Relaxed structures: In0.125Al0.875As/AlAs on In0.125Al0.875As(001)

Each layer is strained to the substrate's lattice, and an alloy is one quasirandom cell.

A superlattice of the two layers (Al44As48In4), relaxed in r2SCAN:
96
Lattice="8.0865 0 0 0 8.0865 0 0 0 33.9869" pbc="T T T"
Al 0.023 4.062 0.714
Al 4.023 4.062 0.721
In 0.026 8.07 0.712
Al 4.02 8.069 0.718
As 6.069 4.148 2.073
As 2.021 4.046 2.171
As 5.969 7.986 2.159
As 2.12 0.001 2.257
Al 2.036 2.039 3.617
In 6.053 2.044 3.606
Al 2.035 6.05 3.619
Al 6.052 6.047 3.613
As 4.045 6.053 5.039
As 8.086 6.064 5.018
As 0.095 2.022 5.1
As 3.948 2.03 5.123
Al 0.014 4.059 6.461
Al 4.032 4.058 6.464
Al 0.013 8.07 6.463
Al 4.031 8.069 6.466
As 6.055 4.043 7.843
As 6.065 0 7.864
As 2.033 4.055 7.864
As 2.021 8.077 7.885
Al 2.037 2.035 9.267
Al 6.049 2.035 9.265
Al 2.036 6.053 9.265
Al 6.048 6.052 9.261
As 0 2.117 10.627
As 0.008 5.97 10.605
As 4.043 2.02 10.71
As 4.031 6.066 10.688
Al 0.018 4.057 12.11
Al 4.028 4.057 12.109
In 0.021 8.075 12.122
Al 4.025 8.074 12.115
As 6.066 4.141 13.471
As 2.025 4.043 13.557
As 5.963 7.991 13.57
As 2.125 0.003 13.654
Al 2.041 2.044 15.014
In 6.047 2.048 15.018
Al 2.04 6.044 15.008
Al 6.048 6.041 15.01
As 4.042 6.041 16.44
As 0.002 6.06 16.401
As 0.101 2.025 16.495
As 3.942 2.04 16.536
Al 0.018 8.065 17.843
Al 0.018 4.063 17.852
Al 4.026 4.063 17.893
Al 4.026 8.064 17.855
As 6.075 4.046 19.248
As 6.068 8.082 19.232
As 2.011 4.064 19.289
As 2.018 8.064 19.272
Al 6.069 2.018 20.643
Al 2.018 2.018 20.654
Al 2.018 6.068 20.692
Al 6.068 6.067 20.651
As 4.046 2.02 22.048
As 8.084 2.019 22.054
As 4.053 6.065 22.065
As 8.076 6.066 22.07
Al 4.047 0.003 23.458
Al 8.083 0.003 23.459
Al 4.047 4.04 23.458
Al 8.083 4.039 23.459
As 2.02 0 24.853
As 6.066 0.001 24.858
As 2.021 4.042 24.858
As 6.065 4.041 24.863
Al 2.018 2.018 26.256
Al 6.068 2.018 26.257
Al 2.018 6.068 26.257
Al 6.068 6.068 26.258
As 4.045 2.011 27.646
As 8.084 2.018 27.662
As 4.044 6.075 27.651
As 8.085 6.068 27.667
Al 4.046 4.039 29.024
Al 4.046 0.003 29.065
Al 8.083 0.003 29.073
Al 8.082 4.04 29.062
As 2.042 4.033 30.427
As 6.042 4.04 30.444
As 2.025 0.011 30.468
As 6.061 0.003 30.484
Al 2.04 6.048 31.823
Al 2.042 2.04 31.864
Al 6.043 2.039 31.873
Al 6.042 6.048 31.862
As 0.003 2.122 33.22
As 0.018 5.964 33.18
As 4.039 2.024 33.315
As 4.019 6.064 33.275
